Relaxed structures: amorphous As40S60

A learned potential made each cell by melting and quenching, and set its density. DFT then relaxed only the atoms.

A cell of the glass (32 As and 48 S atoms), relaxed in r2SCAN-D3:
80
Lattice="13.0174 0 0 0 13.0174 0 0 0 13.0174" pbc="T T T"
As 11.29 12.941 0.108
S 2.906 10.813 0.485
S 5.809 12.549 0.545
S 11.94 3.75 1.03
S 6.572 4.682 0.976
S 12.257 9.635 1.289
As 6.659 1.429 1.51
As 10.12 8.884 1.515
As 3.758 12.651 1.505
S 2.383 4.27 1.749
As 0.809 2.661 1.902
As 5.437 6.441 1.852
As 2.642 9.483 2.315
S 7.081 7.883 2.435
S 9.047 0.406 2.543
S 10.445 6.849 2.487
As 8.098 11.354 3.083
S 5.616 1.559 3.326
As 12.591 6.808 3.265
S 4.446 10.1 3.537
S 9.89 10.071 3.47
S 1.279 10.757 3.634
As 3.634 4.171 3.71
S 12.212 4.701 4.056
S 7.844 4.834 4.071
As 7.761 7.104 4.429
As 8.552 1.146 4.701
S 2.859 2.322 4.726
As 3.081 11.54 4.761
S 2.518 5.487 5.231
S 12.528 7.947 5.187
S 8.093 11.998 5.287
S 10.583 1.443 5.6
S 5.785 6.802 5.562
As 11.583 12.395 5.594
S 0.661 0.242 5.75
As 10.786 4.786 5.787
As 6.507 4.689 5.908
As 1.49 3.645 6.048
As 10.607 7.277 6.174
S 2.743 10.278 6.627
S 4.085 0.258 7.318
As 6.114 1.276 7.539
S 8.217 4.959 7.487
S 12.219 4.878 7.646
S 11.565 11.974 7.826
As 3.132 3.459 7.988
As 4.385 11.12 7.972
As 0.662 12.793 8.015
S 11.403 6.721 8.228
S 7.42 12.669 8.483
S 0.082 1.856 8.782
S 3.391 5.495 8.909
S 8.008 8.062 8.875
As 6.931 6.036 8.994
S 1.484 8.416 9.152
S 4.807 8.297 9.436
S 5.973 2.355 9.526
S 1.842 2.47 9.616
As 1.345 6.192 9.604
S 3.236 11.337 9.93
S 9.612 1.485 10.153
As 6.682 9.34 10.176
As 7.448 0.821 10.439
As 3.067 9.191 10.619
As 10.222 10.968 10.821
S 7.793 5.354 10.961
S 10.883 8.821 11.164
S 12.164 12.062 11.205
As 5.764 4.946 11.893
S 1.783 6.189 11.85
S 11.707 3.423 12.032
As 12.879 8.999 12.211
As 9.992 1.961 12.32
S 6.924 8.476 12.288
S 12.919 6.71 12.464
As 5.021 7.338 12.544
S 3.213 1.175 12.899
S 9.379 11.707 12.851
S 1.212 1.497 12.971

A cell of the glass (32 As and 48 S atoms), relaxed in r2SCAN-D3:
80
Lattice="13.0174 0 0 0 13.0174 0 0 0 13.0174" pbc="T T T"
As 8.648 1.178 0.028
As 12.443 9.072 0.046
S 4.896 2.369 0.347
S 7.841 4.894 0.435
As 12.94 3.62 0.585
S 1.04 10.551 0.679
S 8.229 12.041 0.689
S 0.559 1.455 0.848
S 2.055 4.301 0.893
S 0.193 7.125 0.978
S 4.439 10.262 0.988
As 11.697 0.18 1.194
S 10.22 1.894 1.488
As 3.837 0.793 1.617
S 11.096 9.85 1.73
As 9.243 8.552 1.76
S 10.115 6.595 2.526
S 5.716 0.194 2.772
As 12.212 7.329 3.008
As 3.785 9.711 3.076
S 12.091 12.565 3.312
S 3.123 2.072 3.466
As 4.96 3.542 3.457
S 3.889 5.537 3.634
S 13.012 5.314 3.695
As 6.495 10.049 3.678
S 2.77 11.633 3.766
As 12.442 1.515 4.346
S 6.874 7.923 4.495
S 8.845 10.628 4.49
As 4.344 0.015 4.614
As 9.759 3.723 4.939
S 5.791 3.208 5.515
S 10.531 1.675 5.592
As 11.891 4.895 5.599
S 5.506 10.916 5.564
S 0.684 0.527 5.941
As 4.133 5.861 5.865
S 10.768 6.836 5.97
S 2.725 7.617 5.985
S 7.35 8.133 6.456
As 8.865 9.98 6.524
S 2.624 4.232 6.551
S 8.792 4.217 6.926
As 4.125 2.627 7.023
S 0.441 9.983 7.033
As 6.777 10.996 7.456
As 0.225 2.087 7.556
S 7.334 0.183 7.776
As 9.739 6.08 7.819
As 0.036 7.876 7.872
As 3.32 8.451 8.101
As 11.811 10.783 8.382
S 11.542 1.137 8.7
S 5.156 3.521 8.848
S 4.86 6.98 8.85
S 11.677 5.285 8.851
S 1.735 1.247 9.011
S 11.377 8.676 9.188
As 3.638 5.129 9.437
S 1.691 7.703 9.481
S 4.728 12.824 9.568
As 6.974 0.033 10.009
S 12.857 11.354 10.315
As 12.989 0.604 10.371
S 7.646 10.909 10.413
S 7.569 6.152 10.485
S 9.516 3.335 10.628
S 3.255 10.353 10.856
As 10.992 5.035 11.016
S 12.856 3.769 11.307
S 3.748 12.362 11.273
S 9.944 0.38 11.362
As 7.507 4.045 11.36
S 4.301 5.149 11.632
As 9.373 11.259 11.893
As 3.136 3.286 12.204
S 9.228 8.067 12.544
As 7.261 6.923 12.586
As 2.79 9.339 12.802

A cell of the glass (32 As and 48 S atoms), relaxed in r2SCAN-D3:
80
Lattice="13.0174 0 0 0 13.0174 0 0 0 13.0174" pbc="T T T"
As 1.239 8.862 0.01
S 9.891 4.698 0.091
As 12.056 4.106 0.178
S 6.855 7.175 0.712
As 2.175 11.838 0.691
As 11.903 0.497 0.9
S 12.44 7.943 1.093
As 4.686 7.022 1.411
As 8.982 11.338 1.363
As 6.02 0.83 1.622
S 11.496 2.558 1.772
S 2.196 9.832 1.813
S 0.884 0.211 1.964
S 5.034 4.954 2.179
S 9.605 9.399 2.373
As 11.853 9.717 2.355
S 10.49 12.669 2.461
S 4.101 1.696 2.59
S 1.645 3.715 2.661
S 7.453 2.044 2.844
S 6.207 9.213 3.293
As 0.429 5.468 3.436
As 3.428 4.626 3.745
S 4.355 11.67 3.739
S 2.355 6.653 3.787
S 12.264 8.619 4.312
As 7.422 7.663 4.391
S 7.745 11.97 4.364
As 4.42 0.735 4.566
As 7.033 1.032 4.804
As 5.98 10.671 5.003
As 1.163 11.129 5.205
S 12.981 4.514 5.486
S 12.134 10.168 5.644
S 5.593 7.233 5.929
S 8.32 8.936 5.934
S 6.3 3.733 6.018
S 9.525 2.977 6.292
S 2.593 9.796 6.356
S 0.656 12.777 6.681
As 12.724 6.335 6.779
As 4.78 5.138 6.89
S 8.718 5.944 6.898
S 2.724 2.585 7.038
As 9.988 0.934 7.087
S 1.879 6.346 7.47
As 2.684 0.386 7.572
As 7.918 3.922 7.614
As 7.144 7.399 7.654
S 8.122 0.386 8.242
As 2.187 10.291 8.521
S 11.837 5.29 8.595
S 11.406 1.295 8.843
S 5.742 5.698 8.786
As 1.44 3.018 8.873
As 9.069 11.423 8.892
S 0.324 9.077 9.063
As 10.596 7.106 9.171
S 3.56 8.67 9.318
As 1.723 7.327 9.526
S 1.805 0.885 9.61
S 7.307 10.365 9.741
S 4.651 2.956 10.094
S 8.797 6.227 10.228
S 2.956 4.043 10.291
S 5.13 12.731 10.286
As 10.338 2.552 10.411
As 10.526 12.188 10.917
S 11.586 7.403 11.212
S 12.393 2.746 11.387
As 6.626 11.597 11.549
S 9.313 0.912 11.646
As 4.322 1.353 11.662
As 5.962 8.025 11.79
S 4.094 6.829 12.191
S 0.727 10.944 12.207
As 9.68 6.837 12.261
S 5.229 10.08 12.512
S 10.002 10.612 12.462
S 6.156 2.113 12.802

A cell of the glass (32 As and 48 S atoms), relaxed in r2SCAN-D3:
80
Lattice="13.0174 0 0 0 13.0174 0 0 0 13.0174" pbc="T T T"
S 0.419 5.862 0.052
As 6.184 8.676 0.138
As 10.315 8.843 0.254
As 8.509 1.209 0.458
As 2.374 12.804 0.934
S 1.826 10.612 1.335
S 5.902 5.925 1.547
S 7.934 3.143 1.569
As 1.283 4.807 1.615
S 4.792 7.643 1.625
S 7.052 13.013 1.702
S 4.563 2.521 2.206
S 12.306 4.207 2.673
S 11.371 12.212 2.712
As 8.206 8.284 2.846
S 1.724 0.67 2.936
As 6.67 1.875 2.917
S 1.806 6.69 3.272
S 9.972 7.013 3.516
As 3.842 0.949 3.675
As 10.91 10.226 3.754
S 8.664 10.29 3.848
S 6.831 7.391 4.433
As 11.595 0.179 4.737
S 9.465 0.964 4.721
As 13.009 3.602 4.651
S 1.651 9.81 4.657
As 3.922 9.963 4.931
As 1.937 5.382 4.964
As 4.224 4.19 5.073
As 8.637 6.251 5.191
S 3.304 2.184 5.526
S 11.575 4.973 5.72
S 11.363 11.154 5.811
S 3.682 11.827 6.225
As 1.445 11.352 6.314
S 6.815 1.969 6.556
S 4.299 8.463 6.612
As 9.005 1.472 6.9
S 1.734 6.367 6.944
S 9.174 7.717 6.895
As 0.194 8.182 6.94
As 6.325 9.407 6.954
S 4.643 4.649 7.237
S 12.491 2.202 7.414
As 6.862 4.096 7.418
As 8.511 12.081 7.522
As 12.176 4.44 7.841
S 7.368 7.563 7.82
S 1.409 9.759 7.971
S 6.399 12.396 8.33
S 10.03 4.501 8.585
S 12.253 7.505 8.911
S 6.104 10.467 8.997
S 0.888 0.177 9.397
S 9.798 12.123 9.385
As 12.225 1.661 9.611
S 6.503 3.717 9.633
As 2.425 3.25 9.862
As 9.573 9.895 9.855
As 12.07 9.494 10.039
As 8.29 2.386 10.165
S 2.98 5.411 10.237
S 0.221 3.364 10.658
As 10.635 5.169 10.665
S 9.011 6.773 10.81
S 2.572 11.373 11.078
As 0.426 12.004 11.279
S 5.492 7.365 11.406
S 7.097 1.235 11.709
S 9.538 3.485 11.739
S 3.482 2.613 11.75
S 12.246 8.721 12.126
S 9.173 10.316 12.058
As 3.575 4.821 12.347
As 6.025 5.364 12.306
As 2.875 9.687 12.587
S 9.233 6.879 12.84
S 4.987 10.522 12.783
S 0.504 0.546 12.972

A cell of the glass (32 As and 48 S atoms), relaxed in r2SCAN-D3:
80
Lattice="13.0174 0 0 0 13.0174 0 0 0 13.0174" pbc="T T T"
S 7.06 4.263 0.49
S 10.409 6.205 0.47
As 5.814 2.396 0.589
S 12.994 4.305 0.899
S 3.076 12.007 0.91
As 9.431 2.478 1.048
S 7.07 7.589 1.077
S 10.527 0.466 1.218
As 8.579 12.349 1.291
As 5.643 5.877 1.375
S 2.59 8.277 1.7
S 12.723 10.599 1.672
S 2.673 2.376 1.847
S 7.611 1.479 2.046
As 4.833 11.31 2.128
As 11.441 5.242 2.281
S 4.529 2.963 2.388
As 2.319 0.202 2.719
As 0.665 8.803 2.815
S 10.108 3.527 2.941
As 9.696 8.538 3.227
As 3.786 9.268 3.371
S 4.278 12.872 3.724
S 7.851 9.663 3.885
S 7.499 5.521 4.014
S 1.851 10.158 4.201
As 12.671 1.078 4.772
S 1.333 4.931 4.754
As 9.297 6.687 4.883
S 6.054 6.767 4.934
S 11.189 9.203 4.898
As 10.566 11.378 5.062
S 7.304 0.558 5.399
S 1.767 1.473 5.429
As 7.541 8.326 5.736
As 0.903 6.887 5.888
S 5.357 10.668 6.039
S 12.479 12.168 5.983
S 11.892 2.744 6.135
As 1.003 3.452 6.473
As 5.588 12.885 6.726
S 3.026 6.968 6.813
S 9.374 11.12 6.974
As 8.76 0.289 7.145
S 12.561 5.776 7.322
S 12.985 9.127 7.819
S 9.115 4.266 7.934
As 6.87 4.372 7.874
As 2.867 8.938 7.914
As 5.329 9.648 8.069
S 9.952 7.783 8.524
S 7.023 12.849 8.521
S 6.913 6.548 8.575
As 12.249 7.459 8.931
S 3.28 2.207 8.995
S 0.168 0.634 9.172
S 4.588 11.426 9.363
As 8.965 6.008 9.464
As 11.893 11.898 9.69
S 6.455 3.396 9.924
As 4.293 4.082 9.887
S 2.967 7.877 9.949
S 2.607 11.243 9.88
S 0.343 3.797 10.108
S 10.12 0.096 10.475
S 11.464 4.356 10.71
As 8.79 11.363 10.988
As 2.908 1.43 11.092
As 0.39 1.774 11.139
S 6.152 9.281 11.183
As 2.586 9.525 11.418
S 12.912 11.645 11.735
As 6.763 7.201 11.866
S 3.597 3.46 11.965
As 12.305 5.765 12.308
S 4.72 6.365 12.323
S 7.486 12.652 12.309
S 4.67 9.847 12.423
As 12.008 9.825 12.705
S 9.729 10.287 12.88

A cell of the glass (32 As and 48 S atoms), relaxed in r2SCAN-D3:
80
Lattice="13.0174 0 0 0 13.0174 0 0 0 13.0174" pbc="T T T"
S 12.985 6.52 0.028
As 5.128 1.751 0.066
As 6.434 10.541 0.195
As 12.709 11.572 0.188
As 11.47 1.53 0.299
As 5.663 8.133 0.445
S 2.365 9.54 0.645
As 9.054 8.131 0.834
S 8.542 10.421 0.896
S 7.068 0.917 1.049
S 0.603 1.399 1.008
S 11.41 3.784 0.994
S 7.177 7.363 1.876
As 0.305 3.391 2.088
S 5.337 11.01 2.128
S 12.829 10.858 2.329
S 10.542 7.952 2.491
As 2.076 10.857 2.566
S 3.388 5.938 2.66
As 6.355 12.873 2.924
S 9.955 0.362 3.048
S 4.099 2.553 3.089
As 6.001 3.76 3.338
As 8.542 11.711 3.671
S 12.321 2.687 4.077
As 2.104 4.784 4.141
S 0.437 6.368 4.063
As 5.056 5.943 4.262
S 1.888 9.409 4.311
As 9.429 7.329 4.43
S 10.073 5.145 4.462
As 0.554 0.855 4.566
S 3.907 9.068 4.804
As 3.853 1.077 4.851
S 6.849 2.493 5.007
As 10.166 0.997 5.224
As 11.952 5.736 5.643
S 11.106 7.857 5.841
S 3.603 5.269 5.853
S 8.623 12.453 5.851
S 12.066 12.905 5.937
S 2.042 1.848 5.997
S 5.319 2.085 6.289
S 6.835 9.703 6.431
S 7.064 6.266 6.816
As 3.555 8.245 6.93
As 5.324 11.302 6.954
As 6.052 7.918 7.586
As 8.822 3.431 7.836
S 3.638 10.176 8.047
S 9.616 1.388 8.502
S 10.466 4.852 8.505
S 3.338 0.265 8.707
S 6.411 12.102 8.813
S 1.285 4.261 8.866
As 9.672 11.213 9.453
S 7.522 3.982 9.597
S 2.254 6.011 9.561
S 1.731 0.908 9.808
S 4.227 5.52 9.816
As 2.796 2.915 9.938
As 8.901 5.798 9.888
S 12.182 7.052 9.957
As 6.547 9.141 10.076
S 8.778 9.2 10.134
S 11.786 10.63 10.06
As 4.755 12.475 10.326
As 9.495 1.552 10.736
S 5.725 1.409 10.914
S 11.771 1.704 11.099
S 9.043 12.405 11.264
As 12.018 5.244 11.415
S 6.546 7.331 11.471
As 0.428 8.119 11.512
S 9.747 5.311 11.944
S 2.447 3.528 12.115
As 11.578 9.658 12.095
As 4.025 5.144 12.163
S 1.892 11.221 12.607
S 5.849 3.929 12.867
